Relaxed point defects in CoV4Mn5 (C2/m)

Each is one defect in a periodic cell, named by the atoms that it adds and removes. Nearby atoms may have rearranged, and its site needn't be the most stable one. Unless it was free, the lattice is the bulk crystal's, which may come from another functional.

One V vacancy (Co6Mn30V23, net moment 32.8 μB), relaxed in r2SCAN:
59
Lattice="4.883 -6.2714 4.9154 9.766 0 9.8309 -2.7873 0 9.8261" pbc="T T T"
Mn -0.697 0 2.456
Mn 2.809 -2.094 3.458
V 1.362 0 3.935
Mn 3.503 -4.176 5.397
Mn 3.498 0 5.412
V 2.109 -2.1 5.895
Mn 0.673 0 6.372
V 5.571 -4.181 6.835
V 5.566 0 6.84
Mn 4.182 -2.091 7.363
Mn -2.088 0 7.369
V 2.792 -4.188 7.897
V 2.803 0 7.912
Mn 7.692 -4.177 8.373
Mn 1.412 -2.091 8.363
Mn 7.694 0 8.365
V 6.24 -2.085 8.85
V -0.009 0 8.852
Mn 4.863 -4.182 9.333
Mn 4.82 0 9.46
Co 3.478 -2.121 9.797
Co -2.78 0 9.824
Mn 2.108 -4.185 10.316
Mn 8.386 -2.095 10.313
Mn 2.241 0 10.391
V 6.992 -4.171 10.81
V 0.741 -2.081 10.813
V 7.02 0 10.802
Mn 5.491 -2.007 11.296
Mn -0.705 0 11.282
V 4.175 -4.177 11.748
V 10.454 -2.09 11.75
Mn 9.065 -4.18 12.278
Mn 2.844 -2.022 12.258
V 1.414 -4.17 12.815
V 7.675 -2.083 12.812
V 1.397 0 12.831
Mn 6.244 0 13.248
Mn 6.295 -4.181 13.279
V 11.123 -4.187 13.766
V 4.86 -2.102 13.775
Mn 9.746 -2.089 14.249
Mn 3.49 0 14.201
Mn 3.478 -4.18 14.251
Co 8.361 -4.15 14.713
Co 2.098 -2.086 14.735
Co 8.36 0 14.736
Mn 6.991 -2.086 15.231
V 5.624 -4.191 15.729
V 5.607 0 15.725
Mn 10.374 -4.265 16.211
Mn 4.167 -2.09 16.206
V 9.058 -2.094 16.664
Mn 7.727 -4.25 17.173
V 6.297 -2.101 17.731
V 9.743 -4.17 18.69
Mn 8.361 -2.091 19.167
Co 6.981 -4.185 19.65
Mn 9.05 -4.182 21.121

One Mn vacancy (Co6Mn29V24, net moment 28 μB), relaxed in r2SCAN:
59
Lattice="4.883 -6.2714 4.9154 9.766 0 9.8309 -2.7873 0 9.8261" pbc="T T T"
Mn -0.689 0 2.451
Mn 2.836 -2.077 3.469
V 1.398 0 3.932
Co 4.876 -2.13 4.92
Co -1.38 0 4.918
Mn 3.499 -4.193 5.404
Mn 3.449 0 5.427
V 2.115 -2.106 5.897
Mn 0.677 0 6.378
V 5.619 0 6.603
V 5.571 -4.193 6.841
Mn 4.197 -2.087 7.349
Mn -2.079 0 7.377
V 2.785 -4.187 7.909
V 2.823 0 7.89
Mn 7.719 -4.195 8.385
Mn 1.41 -2.106 8.373
Mn 7.692 0 8.35
V 6.249 -2.077 8.822
V -0.013 0 8.85
Mn 4.871 -4.18 9.337
Mn 4.879 0 9.304
Co 9.759 -4.141 9.836
Co 3.492 -2.094 9.81
Co -2.774 0 9.827
Mn 2.102 -4.192 10.314
Mn 8.382 -2.078 10.319
Mn 2.126 0 10.32
V 6.998 -4.165 10.812
V 0.734 -2.092 10.817
V 7.012 0 10.795
Mn 5.557 -2.079 11.288
Mn -0.683 0 11.3
V 4.195 0 11.694
V 4.181 -4.164 11.765
V 10.454 -2.078 11.756
Mn 2.79 -2.12 12.246
Mn 9.08 -4.185 12.264
V 1.416 -4.185 12.828
V 7.668 -2.084 12.824
V 1.585 0 12.961
Mn 6.293 -4.165 13.288
Mn 6.339 0 13.267
V 11.132 -4.195 13.738
V 4.744 -1.946 13.805
Mn 3.486 -4.168 14.258
Mn 9.754 -2.092 14.252
Co 8.375 -4.177 14.725
Mn 6.985 -2.08 15.229
V 5.617 -4.179 15.732
V 5.655 0 15.742
Mn 10.44 -4.192 16.203
Mn 4.189 -2.127 16.234
V 9.064 -2.108 16.68
Mn 7.673 -4.151 17.161
V 6.299 -2.086 17.744
V 9.627 -4.325 18.72
Mn 8.369 -2.103 19.173
Mn 9.072 -4.144 21.15

One Co vacancy (Co5Mn30V24, net moment 28 μB), relaxed in r2SCAN:
59
Lattice="4.883 -6.2714 4.9154 9.766 0 9.8309 -2.7873 0 9.8261" pbc="T T T"
Mn 2.81 -2.087 3.458
V 1.362 0 3.925
Co 4.883 -2.095 4.915
Co -1.394 0 4.913
Mn 3.535 -4.216 5.397
Mn 3.507 0 5.402
V 2.132 -2.1 5.893
Mn 0.687 0 6.362
V 5.582 0 6.846
V 5.579 -4.154 6.861
Mn 4.19 -2.088 7.376
Mn -2.097 0 7.405
V 2.805 -4.185 7.906
V 2.813 0 7.901
Mn 7.693 -4.184 8.373
Mn 1.42 -2.095 8.364
Mn 7.738 0 8.41
V 0.009 0 8.824
V 6.259 -2.08 8.859
Mn 4.871 -4.179 9.346
Mn 4.868 0 9.344
Co 9.766 -4.176 9.831
Co 3.489 -2.09 9.829
Mn 2.108 -4.179 10.311
Mn 8.418 -2.056 10.312
Mn 2.111 0 10.313
V 7.015 -4.172 10.809
V 0.72 -2.08 10.798
V 6.97 0 10.833
Mn -0.759 0 11.247
Mn 5.558 -2.095 11.293
V 4.173 -4.185 11.751
V 10.462 -2.117 11.776
V 4.166 0 11.756
Mn 9.073 -4.184 12.291
Mn 2.789 -2.088 12.281
Mn 9.076 0 12.252
V 1.399 -4.154 12.796
V 7.688 -2.086 12.821
V 1.397 0 12.811
Mn 6.303 -4.177 13.279
Mn 6.291 0 13.295
V 11.142 -4.191 13.774
V 4.847 -2.1 13.764
Mn 3.444 -4.216 14.26
Mn 9.754 -2.092 14.261
Mn 3.472 0 14.255
Co 8.372 -4.182 14.744
Mn 6.991 -2.092 15.227
V 5.603 -4.191 15.714
V 5.617 0 15.732
Mn 10.441 -4.177 16.209
Mn 4.169 -2.087 16.199
V 9.056 -2.086 16.667
Mn 7.672 -4.184 17.197
V 6.282 -2.117 17.711
V 9.73 -4.172 18.679
Mn 8.327 -2.056 19.176
Mn 9.052 -4.184 21.115
